Relaxed structures: Fm-3m Pt(110) on P41212 Ti5Si4(001)

12 cells of Pt(110) on 3 of Ti5Si4(001), with [1-1-1] along [100]; the film is strained by +3.9% and −2.0% in the plane and −0.8% along its normal. The learned potential PET-MAD placed the film on the substrate, for up to three pairs of terminations. DFT then relaxed up to 6 Å on each side of the interface, with the rest of the substrate held and the rest of the film rigid, and the same atoms of each slab alone.

The interface (Pt108Si48Ti60), relaxed in r2SCAN+rVV10:
216
Lattice="6.6787 0 0 0 20.0362 0 0 0 38.4" pbc="T T F"
Ti 2.132 4.404 7.448
Ti 2.132 11.082 7.448
Ti 2.132 17.761 7.448
Si 6.331 4.856 7.906
Si 6.331 11.535 7.906
Si 6.331 18.213 7.906
Ti 4.28 6.627 8.023
Ti 4.28 13.306 8.023
Ti 4.28 19.984 8.023
Si 2.535 1.927 8.224
Si 2.535 8.606 8.224
Si 2.535 15.285 8.224
Ti 4.421 3.428 8.777
Ti 4.421 10.106 8.777
Ti 4.421 16.785 8.777
Ti 1.062 0.031 8.878
Ti 1.062 6.709 8.878
Ti 1.062 13.388 8.878
Si 5.739 1.372 9.495
Si 5.739 8.051 9.495
Si 5.739 14.729 9.495
Si 3 5.273 9.63
Si 3 11.952 9.63
Si 3 18.63 9.63
Ti 1.044 3.377 9.889
Ti 1.044 10.056 9.889
Ti 1.044 16.735 9.889
Ti 5.541 5.537 10.35
Ti 5.541 12.216 10.35
Ti 5.541 18.894 10.35
Ti 3.379 1.022 10.777
Ti 3.379 7.701 10.777
Ti 3.379 14.38 10.777
Si 5.352 3.057 11.127
Si 5.352 9.735 11.127
Si 5.352 16.414 11.127
Si 1.37 5.729 11.304
Si 1.37 12.407 11.304
Si 1.37 19.086 11.304
Ti 6.655 0.992 11.854
Ti 3.367 4.324 11.946
Ti 6.655 7.671 11.854
Ti 3.367 11.003 11.946
Ti 6.655 14.35 11.854
Ti 3.367 17.682 11.946
Si 1.964 2.391 12.45
Si 1.964 9.07 12.45
Si 1.964 15.749 12.45
Si 4.679 6.374 12.627
Si 4.679 13.053 12.627
Si 4.679 19.732 12.627
Ti 6.662 4.372 13.005
Ti 6.662 11.051 13.005
Ti 6.662 17.73 13.005
Ti 4.483 2.196 13.395
Ti 4.483 8.875 13.395
Ti 4.483 15.554 13.395
Ti 2.319 0.011 13.78
Ti 2.295 6.657 13.808
Ti 2.339 13.381 13.793
Si 0.332 2.008 14.16
Si 0.323 8.658 14.185
Si 0.322 15.365 14.198
Si 4.262 4.729 14.321
Si 4.295 11.405 14.301
Si 4.298 18.073 14.322
Ti 5.702 0.035 14.9
Ti 2.332 3.337 14.937
Ti 2.367 9.974 14.852
Ti 2.357 16.675 14.885
Ti 5.688 6.674 14.957
Ti 5.672 13.397 15.004
Si 0.941 11.971 15.419
Si 0.945 18.658 15.471
Si 3.651 1.355 15.602
Si 0.926 5.299 15.584
Si 3.626 7.968 15.635
Si 3.646 14.707 15.713
Ti 5.651 3.356 15.958
Ti 5.593 10.005 16.02
Ti 5.624 16.752 16.102
Ti 1.22 1.137 16.463
Ti 1.17 7.732 16.519
Ti 3.311 12.253 16.636
Ti 1.181 14.482 16.552
Ti 3.321 19.038 16.658
Ti 3.341 5.604 16.811
Si 5.418 1.093 17.139
Si 1.265 10.238 17.071
Si 1.204 3.596 17.23
Si 5.371 7.708 17.243
Si 1.33 17.004 17.18
Si 5.422 14.485 17.413
Ti 6.576 12.214 17.776
Ti 3.399 2.529 17.911
Ti 0.053 19.122 17.895
Ti 3.192 8.92 17.962
Ti 6.474 5.613 18.143
Ti 3.284 15.685 18.163
Si 4.582 10.848 18.421
Si 4.636 17.846 18.475
Si 2.244 0.394 18.75
Si 2.157 13.387 18.703
Si 2.043 6.819 18.91
Ti 0.106 8.943 19.121
Pt 4.604 0.175 19.169
Ti 6.515 2.322 19.164
Si 4.187 4.693 19.24
Pt 2.033 11.053 19.186
Pt 4.408 13.182 19.173
Pt 2.189 17.987 19.197
Pt 1.83 4.363 19.413
Pt 4.522 7.095 19.402
Ti 6.602 16.514 19.436
Pt 0.167 14.109 19.544
Pt 0.596 0.133 20.309
Pt 5.91 11.09 20.291
Pt 4.167 2.566 20.378
Pt 2.369 8.667 20.456
Pt 4.251 16.739 20.539
Pt 5.97 4.473 20.697
Pt 0.533 6.749 20.687
Pt 2.617 14.71 20.658
Pt 1.057 2.535 21.424
Pt 3.28 5.657 21.405
Pt 5.487 8.72 21.416
Pt 3.073 0.456 21.461
Pt 3.452 10.81 21.518
Pt 1.186 12.427 21.512
Pt 0.977 17.334 21.488
Pt 5.293 14.213 21.594
Pt 5.321 18.953 21.557
Pt 5.426 1.547 22.702
Pt 1.075 9.796 22.681
Pt 3.27 3.258 22.841
Pt 1.028 4.889 22.807
Pt 5.481 6.43 22.832
Pt 0.998 14.901 22.805
Pt 3.172 18.121 22.843
Pt 3.254 8.086 22.881
Pt 5.58 11.561 22.887
Pt 3.271 13.203 22.917
Pt 5.445 16.55 22.909
Pt 0.931 19.863 22.929
Pt 5.493 3.996 24.131
Pt 1.006 7.341 24.129
Pt 3.232 0.71 24.181
Pt 0.986 2.34 24.177
Pt 3.245 5.666 24.214
Pt 5.522 9.026 24.162
Pt 3.257 10.635 24.208
Pt 1.044 12.358 24.232
Pt 5.467 14.048 24.246
Pt 3.214 15.685 24.159
Pt 1.015 17.351 24.224
Pt 5.423 19.041 24.25
Pt 5.469 1.498 25.596
Pt 3.242 3.167 25.596
Pt 1.016 4.837 25.596
Pt 5.469 6.507 25.596
Pt 3.242 8.176 25.596
Pt 1.016 9.846 25.596
Pt 5.469 11.516 25.596
Pt 3.242 13.185 25.596
Pt 1.016 14.855 25.596
Pt 5.469 16.525 25.596
Pt 3.242 18.194 25.596
Pt 1.016 19.864 25.596
Pt 3.244 0.659 26.946
Pt 1.018 2.329 26.946
Pt 5.47 3.999 26.946
Pt 3.244 5.668 26.946
Pt 1.018 7.338 26.946
Pt 5.47 9.008 26.946
Pt 3.244 10.678 26.946
Pt 1.018 12.347 26.946
Pt 5.47 14.017 26.946
Pt 3.244 15.687 26.946
Pt 1.018 17.356 26.946
Pt 5.47 19.026 26.946
Pt 5.472 1.492 28.312
Pt 3.246 3.162 28.312
Pt 1.02 4.832 28.312
Pt 5.472 6.501 28.312
Pt 3.246 8.171 28.312
Pt 1.02 9.841 28.312
Pt 5.472 11.51 28.312
Pt 3.246 13.18 28.312
Pt 1.02 14.85 28.312
Pt 5.472 16.52 28.312
Pt 3.246 18.189 28.312
Pt 1.02 19.859 28.312
Pt 3.247 0.661 29.807
Pt 1.021 2.331 29.807
Pt 5.474 4.001 29.807
Pt 3.247 5.67 29.807
Pt 1.021 7.34 29.807
Pt 5.474 9.01 29.807
Pt 3.247 10.68 29.807
Pt 1.021 12.349 29.807
Pt 5.474 14.019 29.807
Pt 3.247 15.688 29.807
Pt 1.021 17.358 29.807
Pt 5.474 19.028 29.807
Pt 5.474 1.497 30.963
Pt 3.248 3.167 30.963
Pt 1.022 4.836 30.963
Pt 5.474 6.506 30.963
Pt 3.248 8.176 30.963
Pt 1.022 9.845 30.963
Pt 5.474 11.515 30.963
Pt 3.248 13.185 30.963
Pt 1.022 14.854 30.963
Pt 5.474 16.524 30.963
Pt 3.248 18.194 30.963
Pt 1.022 19.863 30.963

The strained slab of Fm-3m Pt(110) alone (Pt108), relaxed in r2SCAN+rVV10:
108
Lattice="6.6787 0 0 0 20.0362 0 0 0 24" pbc="T T F"
Pt 5.616 1.171 6.667
Pt 3.39 2.84 6.667
Pt 1.164 4.51 6.667
Pt 5.616 6.18 6.667
Pt 3.39 7.849 6.667
Pt 1.163 9.519 6.667
Pt 5.615 11.189 6.666
Pt 3.389 12.858 6.667
Pt 1.163 14.528 6.667
Pt 5.616 16.198 6.667
Pt 3.39 17.867 6.667
Pt 1.163 19.537 6.667
Pt 3.367 0.399 7.799
Pt 1.14 2.069 7.799
Pt 5.593 3.739 7.798
Pt 3.367 5.409 7.799
Pt 1.141 7.078 7.799
Pt 5.593 8.748 7.799
Pt 3.366 10.418 7.799
Pt 1.14 12.087 7.798
Pt 5.593 13.757 7.799
Pt 3.366 15.426 7.799
Pt 1.14 17.096 7.799
Pt 5.593 18.766 7.799
Pt 5.53 1.4 9.304
Pt 3.304 3.069 9.304
Pt 1.077 4.739 9.304
Pt 5.53 6.409 9.304
Pt 3.304 8.078 9.304
Pt 1.077 9.748 9.304
Pt 5.53 11.418 9.304
Pt 3.303 13.087 9.304
Pt 1.077 14.757 9.304
Pt 5.53 16.427 9.304
Pt 3.304 18.096 9.304
Pt 1.077 19.766 9.304
Pt 3.278 0.637 10.615
Pt 1.052 2.307 10.615
Pt 5.505 3.977 10.615
Pt 3.279 5.646 10.615
Pt 1.052 7.316 10.615
Pt 5.505 8.986 10.615
Pt 3.278 10.655 10.615
Pt 1.052 12.325 10.615
Pt 5.505 13.995 10.615
Pt 3.279 15.665 10.615
Pt 1.052 17.334 10.615
Pt 5.505 19.004 10.615
Pt 5.501 1.502 12.005
Pt 3.275 3.172 12.005
Pt 1.048 4.841 12.005
Pt 5.501 6.511 12.005
Pt 3.275 8.181 12.005
Pt 1.048 9.851 12.005
Pt 5.501 11.52 12.005
Pt 3.275 13.19 12.005
Pt 1.048 14.86 12.005
Pt 5.501 16.529 12.005
Pt 3.275 18.199 12.005
Pt 1.048 19.869 12.005
Pt 3.276 0.664 13.355
Pt 1.05 2.334 13.355
Pt 5.502 4.003 13.355
Pt 3.276 5.673 13.355
Pt 1.05 7.343 13.355
Pt 5.502 9.012 13.355
Pt 3.276 10.682 13.355
Pt 1.05 12.352 13.355
Pt 5.502 14.021 13.355
Pt 3.276 15.691 13.355
Pt 1.05 17.361 13.355
Pt 5.502 19.03 13.355
Pt 5.504 1.497 14.721
Pt 3.278 3.167 14.721
Pt 1.052 4.836 14.721
Pt 5.504 6.506 14.721
Pt 3.278 8.176 14.721
Pt 1.052 9.845 14.721
Pt 5.504 11.515 14.721
Pt 3.278 13.185 14.721
Pt 1.052 14.854 14.721
Pt 5.504 16.524 14.721
Pt 3.278 18.194 14.721
Pt 1.052 19.863 14.721
Pt 3.28 0.666 16.217
Pt 1.054 2.336 16.217
Pt 5.506 4.005 16.217
Pt 3.28 5.675 16.217
Pt 1.054 7.345 16.217
Pt 5.506 9.014 16.217
Pt 3.28 10.684 16.217
Pt 1.054 12.354 16.217
Pt 5.506 14.023 16.217
Pt 3.28 15.693 16.217
Pt 1.054 17.363 16.217
Pt 5.506 19.032 16.217
Pt 5.507 1.502 17.372
Pt 3.281 3.171 17.372
Pt 1.054 4.841 17.372
Pt 5.507 6.511 17.372
Pt 3.281 8.18 17.372
Pt 1.054 9.85 17.372
Pt 5.507 11.52 17.372
Pt 3.281 13.189 17.372
Pt 1.054 14.859 17.372
Pt 5.507 16.529 17.372
Pt 3.281 18.198 17.372
Pt 1.054 19.868 17.372

The interface (Pt108Si48Ti60), relaxed in r2SCAN+rVV10:
216
Lattice="6.6787 0 0 0 20.0362 0 0 0 38.4" pbc="T T F"
Si 5.155 2.876 7.493
Si 5.155 9.555 7.493
Si 5.155 16.233 7.493
Ti 3.333 1.014 7.581
Ti 3.333 7.693 7.581
Ti 3.333 14.372 7.581
Si 1.514 5.889 7.872
Si 1.514 12.567 7.872
Si 1.514 19.246 7.872
Ti 6.627 1.047 8.335
Ti 6.627 7.726 8.335
Ti 6.627 14.404 8.335
Ti 3.359 4.354 8.399
Ti 3.359 11.033 8.399
Ti 3.359 17.712 8.399
Si 1.943 2.44 9.049
Si 1.943 9.119 9.049
Si 1.943 15.797 9.049
Si 4.739 6.331 9.119
Si 4.739 13.01 9.119
Si 4.739 19.689 9.119
Ti 6.653 4.37 9.392
Ti 6.653 11.049 9.392
Ti 6.653 17.728 9.392
Ti 4.477 2.185 9.908
Ti 4.477 8.864 9.908
Ti 4.477 15.543 9.908
Ti 2.342 0.051 10.348
Ti 2.342 6.73 10.348
Ti 2.342 13.409 10.348
Si 0.281 2.024 10.673
Si 0.281 8.703 10.673
Si 0.281 15.382 10.673
Si 4.305 4.701 10.81
Si 4.305 11.38 10.81
Si 4.305 18.059 10.81
Ti 2.358 3.323 11.406
Ti 2.358 10.002 11.406
Ti 2.358 16.68 11.406
Ti 5.69 0.028 11.457
Ti 5.69 6.707 11.457
Ti 5.69 13.386 11.457
Si 0.943 5.302 11.983
Si 0.943 11.981 11.983
Si 0.943 18.659 11.983
Si 3.647 1.339 12.177
Si 3.647 8.018 12.177
Si 3.647 14.696 12.177
Ti 5.646 3.322 12.541
Ti 5.646 10.001 12.541
Ti 5.646 16.68 12.541
Ti 1.143 1.143 12.931
Ti 1.143 7.822 12.931
Ti 1.143 14.501 12.931
Ti 3.322 5.646 13.32
Ti 3.322 12.325 13.32
Ti 3.322 19.003 13.32
Si 1.339 3.682 13.727
Si 1.374 10.351 13.709
Si 1.344 17.026 13.698
Si 5.32 7.634 13.835
Si 5.267 0.93 13.883
Si 5.289 14.272 13.864
Ti 0.006 12.333 14.42
Ti 3.306 15.678 14.447
Ti 6.678 19.022 14.419
Ti 3.278 2.351 14.529
Ti 0.009 5.702 14.504
Ti 3.336 9.03 14.461
Si 4.686 17.622 15.032
Si 4.638 4.33 15.139
Si 4.719 10.933 15.069
Si 2.035 6.998 15.153
Si 2.004 13.577 15.158
Si 1.957 0.33 15.275
Ti 6.623 2.379 15.5
Ti 0.097 9.008 15.471
Ti 0.024 15.669 15.476
Ti 2.171 17.84 16.005
Ti 2.15 4.616 16.098
Ti 2.252 11.137 16.056
Ti 4.49 6.759 16.227
Ti 4.336 13.224 16.35
Ti 4.326 19.939 16.328
Si 6.368 11.296 16.747
Si 2.355 15.262 16.704
Si 6.346 4.627 16.837
Si 2.473 8.589 16.809
Si 6.334 18.023 16.766
Si 2.101 2.165 16.921
Ti 0.677 6.926 17.369
Ti 4.295 16.578 17.407
Ti 4.474 9.853 17.535
Ti 1.063 13.207 17.529
Si 5.728 1.646 17.716
Ti 4.103 3.667 17.726
Si 5.837 14.721 17.68
Ti 0.958 19.966 17.768
Si 2.957 18.479 18.371
Ti 0.982 16.398 18.476
Pt 3.429 1.269 18.611
Ti 1.087 9.945 18.569
Si 1.568 4.908 18.727
Si 3.03 11.788 18.676
Ti 3.349 6.809 18.783
Pt 3.078 14.44 18.84
Pt 5.787 5.49 19.007
Si 5.666 8.124 19.122
Ti 5.315 12.792 19.231
Ti 5.521 18.298 19.217
Pt 5.492 15.659 19.82
Pt 5.917 0.965 19.877
Pt 3.385 9.242 19.919
Pt 1.19 7.616 19.957
Pt 5.721 10.502 20.048
Pt 1.111 12.432 19.998
Ti 1.268 2.59 20.141
Pt 3.486 4.436 20.066
Pt 1.306 18.075 20.163
Pt 3.609 19.43 20.411
Pt 1.353 15.245 20.935
Pt 5.712 3.448 21.218
Pt 1.083 5.112 21.19
Pt 3.584 11.974 21.157
Pt 3.465 1.981 21.35
Pt 3.576 16.815 21.346
Pt 3.377 6.79 21.416
Pt 1.298 10.059 21.449
Pt 1.27 0.372 21.518
Pt 5.629 8.253 21.509
Pt 5.829 13.567 21.505
Pt 5.829 18.621 21.636
Pt 3.477 14.385 22.62
Pt 1.23 2.785 22.744
Pt 5.687 5.894 22.743
Pt 5.8 16.011 22.695
Pt 5.679 1.073 22.823
Pt 3.468 4.362 22.803
Pt 1.228 7.621 22.843
Pt 3.487 9.346 22.819
Pt 5.734 11.013 22.771
Pt 1.341 12.666 22.764
Pt 1.331 17.629 22.845
Pt 3.477 19.357 22.97
Pt 1.237 5.173 24.142
Pt 3.518 11.869 24.087
Pt 1.279 15.117 24.081
Pt 3.518 16.763 24.145
Pt 1.246 0.187 24.215
Pt 3.465 1.866 24.156
Pt 5.703 3.496 24.155
Pt 3.502 6.818 24.177
Pt 5.713 8.502 24.192
Pt 1.272 10.19 24.192
Pt 5.706 13.523 24.186
Pt 5.726 18.47 24.269
Pt 5.716 0.979 25.566
Pt 1.263 2.648 25.566
Pt 3.49 4.318 25.566
Pt 5.716 5.988 25.566
Pt 1.263 7.658 25.566
Pt 3.49 9.327 25.566
Pt 5.716 10.997 25.566
Pt 1.263 12.667 25.566
Pt 3.49 14.336 25.566
Pt 5.716 16.006 25.566
Pt 1.263 17.676 25.566
Pt 3.49 19.345 25.566
Pt 1.265 0.147 26.916
Pt 3.491 1.817 26.916
Pt 5.717 3.486 26.916
Pt 1.265 5.156 26.916
Pt 3.491 6.826 26.916
Pt 5.717 8.496 26.916
Pt 1.265 10.165 26.916
Pt 3.491 11.835 26.916
Pt 5.717 13.505 26.916
Pt 1.265 15.174 26.916
Pt 3.491 16.844 26.916
Pt 5.717 18.514 26.916
Pt 5.719 0.984 28.282
Pt 1.267 2.654 28.282
Pt 3.493 4.323 28.282
Pt 5.719 5.993 28.282
Pt 1.267 7.663 28.282
Pt 3.493 9.332 28.282
Pt 5.719 11.002 28.282
Pt 1.267 12.672 28.282
Pt 3.493 14.341 28.282
Pt 5.719 16.011 28.282
Pt 1.267 17.681 28.282
Pt 3.493 19.35 28.282
Pt 1.268 0.145 29.777
Pt 3.495 1.815 29.777
Pt 5.721 3.485 29.777
Pt 1.268 5.154 29.777
Pt 3.495 6.824 29.777
Pt 5.721 8.494 29.777
Pt 1.268 10.163 29.777
Pt 3.495 11.833 29.777
Pt 5.721 13.503 29.777
Pt 1.268 15.172 29.777
Pt 3.495 16.842 29.777
Pt 5.721 18.512 29.777
Pt 5.722 0.979 30.933
Pt 1.269 2.649 30.933
Pt 3.495 4.319 30.933
Pt 5.722 5.989 30.933
Pt 1.269 7.658 30.933
Pt 3.495 9.328 30.933
Pt 5.722 10.998 30.933
Pt 1.269 12.667 30.933
Pt 3.495 14.337 30.933
Pt 5.722 16.006 30.933
Pt 1.269 17.676 30.933
Pt 3.495 19.346 30.933

The interface (Pt108Si48Ti60), relaxed in r2SCAN+rVV10:
216
Lattice="6.6787 0 0 0 20.0362 0 0 0 38.4" pbc="T T F"
Si 1.491 5.89 7.425
Si 1.491 12.568 7.425
Si 1.491 19.247 7.425
Ti 6.576 0.994 7.734
Ti 6.576 7.673 7.734
Ti 6.576 14.352 7.734
Ti 3.288 4.314 7.808
Ti 3.288 10.993 7.808
Ti 3.288 17.671 7.808
Si 1.992 2.284 8.318
Si 1.992 8.963 8.318
Si 1.992 15.642 8.318
Si 4.603 6.37 8.405
Si 4.603 13.049 8.405
Si 4.603 19.728 8.405
Ti 6.668 4.422 8.941
Ti 6.668 11.101 8.941
Ti 6.668 17.779 8.941
Ti 4.501 2.222 9.213
Ti 4.501 8.901 9.213
Ti 4.501 15.58 9.213
Ti 2.328 0.037 9.769
Ti 2.328 6.715 9.769
Ti 2.328 13.394 9.769
Si 0.287 2.022 10.004
Si 0.287 8.701 10.004
Si 0.287 15.379 10.004
Si 4.299 4.702 10.148
Si 4.299 11.381 10.148
Si 4.299 18.059 10.148
Ti 2.348 3.311 10.728
Ti 2.348 9.99 10.728
Ti 2.348 16.669 10.728
Ti 5.675 0.031 10.788
Ti 5.675 6.71 10.788
Ti 5.675 13.389 10.788
Si 0.927 5.298 11.363
Si 0.927 11.976 11.363
Si 0.927 18.655 11.363
Si 3.656 1.354 11.522
Si 3.656 8.033 11.522
Si 3.656 14.712 11.522
Ti 5.639 3.318 11.889
Ti 5.639 9.996 11.889
Ti 5.639 16.675 11.889
Ti 1.143 1.149 12.289
Ti 1.143 7.827 12.289
Ti 1.143 14.506 12.289
Ti 3.322 5.646 12.672
Ti 3.322 12.325 12.672
Ti 3.322 19.003 12.672
Si 1.33 3.642 13.05
Si 1.33 10.321 13.05
Si 1.33 17 13.05
Si 5.304 0.951 13.221
Si 5.304 7.63 13.221
Si 5.304 14.309 13.221
Ti 0.01 5.685 13.749
Ti 3.307 2.333 13.823
Ti 3.327 9.049 13.794
Ti 0.03 12.367 13.791
Ti 0.001 19.025 13.817
Ti 3.318 15.705 13.868
Si 4.695 4.284 14.366
Si 4.719 10.986 14.401
Si 2.008 0.268 14.546
Si 2.012 6.978 14.498
Si 4.689 17.648 14.463
Si 2.017 13.658 14.562
Ti 6.674 2.344 14.905
Ti 0.045 9.001 14.885
Ti 0.021 15.681 14.976
Ti 2.179 4.506 15.286
Ti 2.22 11.176 15.331
Ti 2.174 17.835 15.394
Ti 4.373 6.665 15.647
Ti 4.386 13.339 15.754
Ti 4.353 20.008 15.796
Si 2.359 1.977 16.145
Si 6.308 4.743 16.061
Si 2.419 8.664 16.11
Si 6.367 11.374 16.116
Si 6.317 18.059 16.197
Si 2.385 15.323 16.252
Ti 4.297 3.381 16.801
Ti 1.051 6.654 16.819
Ti 4.376 10.028 16.829
Ti 1.065 13.268 16.931
Ti 4.365 16.662 16.949
Ti 0.986 20 16.928
Si 5.804 8.042 17.208
Si 5.65 1.419 17.432
Si 3.035 5.438 17.54
Si 5.744 14.685 17.456
Ti 1.021 3.448 17.742
Si 3.184 12.027 17.678
Si 3.081 18.731 17.698
Ti 1.063 9.978 17.801
Ti 1.047 16.751 17.955
Ti 3.327 7.848 18.399
Ti 5.547 5.635 18.454
Ti 3.067 1.261 18.605
Ti 5.649 12.112 18.65
Ti 3.089 14.478 18.887
Ti 5.552 18.973 18.898
Pt 0.516 1.444 19.266
Si 5.241 3.103 19.305
Pt 5.698 9.106 19.277
Pt 1.483 11.989 19.341
Pt 3.006 4.066 19.378
Pt 0.439 14.453 19.417
Pt 1.468 19.003 19.425
Si 3.518 10.208 19.542
Si 5.553 16.26 19.469
Pt 3.377 17.096 19.476
Pt 1.626 8.623 19.998
Pt 0.374 4.502 20.091
Pt 4.737 1.012 20.346
Pt 4.245 6.58 20.286
Pt 3.918 12.38 20.424
Pt 4.711 14.742 21.047
Pt 0.075 17.45 21.09
Pt 2.111 15.568 21.276
Pt 2.268 0.579 21.4
Pt 6.584 7.263 21.416
Pt 6.521 12.504 21.406
Pt 4.412 18.712 21.413
Pt 4.592 3.913 21.55
Pt 2.235 5.57 21.602
Pt 4.288 9.049 21.557
Pt 2.053 10.765 21.628
Pt 0.119 2.218 21.729
Pt 2.095 8.133 22.839
Pt 6.568 9.841 22.821
Pt 2.207 13.241 22.766
Pt 0.023 14.903 22.836
Pt 2.187 18.083 22.779
Pt 0.013 19.736 22.785
Pt 4.47 1.391 22.948
Pt 2.321 3.093 22.865
Pt 0.039 4.818 22.921
Pt 4.423 6.489 22.94
Pt 4.407 11.528 22.913
Pt 4.451 16.534 22.895
Pt 4.441 14.013 24.136
Pt 2.201 0.586 24.202
Pt 6.645 7.333 24.235
Pt 6.65 12.354 24.205
Pt 2.226 15.65 24.199
Pt 0.008 17.334 24.18
Pt 4.433 18.975 24.21
Pt 0.015 2.297 24.316
Pt 4.457 3.972 24.261
Pt 2.207 5.652 24.289
Pt 4.394 8.988 24.251
Pt 2.167 10.662 24.267
Pt 4.433 1.468 25.628
Pt 2.206 3.138 25.628
Pt 6.659 4.807 25.628
Pt 4.433 6.477 25.628
Pt 2.206 8.147 25.628
Pt 6.659 9.816 25.628
Pt 4.433 11.486 25.628
Pt 2.206 13.156 25.628
Pt 6.659 14.825 25.628
Pt 4.433 16.495 25.628
Pt 2.206 18.165 25.628
Pt 6.659 19.834 25.628
Pt 2.208 0.63 26.977
Pt 6.66 2.3 26.977
Pt 4.434 3.969 26.977
Pt 2.208 5.639 26.977
Pt 6.66 7.309 26.977
Pt 4.434 8.978 26.977
Pt 2.208 10.648 26.977
Pt 6.66 12.318 26.977
Pt 4.434 13.987 26.977
Pt 2.208 15.657 26.977
Pt 6.66 17.327 26.977
Pt 4.434 18.996 26.977
Pt 4.436 1.463 28.343
Pt 2.21 3.132 28.343
Pt 6.662 4.802 28.343
Pt 4.436 6.472 28.343
Pt 2.21 8.141 28.343
Pt 6.662 9.811 28.343
Pt 4.436 11.481 28.343
Pt 2.21 13.151 28.343
Pt 6.662 14.82 28.343
Pt 4.436 16.49 28.343
Pt 2.21 18.16 28.343
Pt 6.662 19.829 28.343
Pt 2.212 0.632 29.839
Pt 6.664 2.301 29.839
Pt 4.438 3.971 29.839
Pt 2.212 5.641 29.839
Pt 6.664 7.311 29.839
Pt 4.438 8.98 29.839
Pt 2.212 10.65 29.839
Pt 6.664 12.319 29.839
Pt 4.438 13.989 29.839
Pt 2.212 15.659 29.839
Pt 6.664 17.328 29.839
Pt 4.438 18.998 29.839
Pt 4.439 1.467 30.994
Pt 2.212 3.137 30.994
Pt 6.665 4.807 30.994
Pt 4.439 6.476 30.994
Pt 2.212 8.146 30.994
Pt 6.665 9.816 30.994
Pt 4.439 11.485 30.994
Pt 2.212 13.155 30.994
Pt 6.665 14.825 30.994
Pt 4.439 16.494 30.994
Pt 2.212 18.164 30.994
Pt 6.665 19.834 30.994
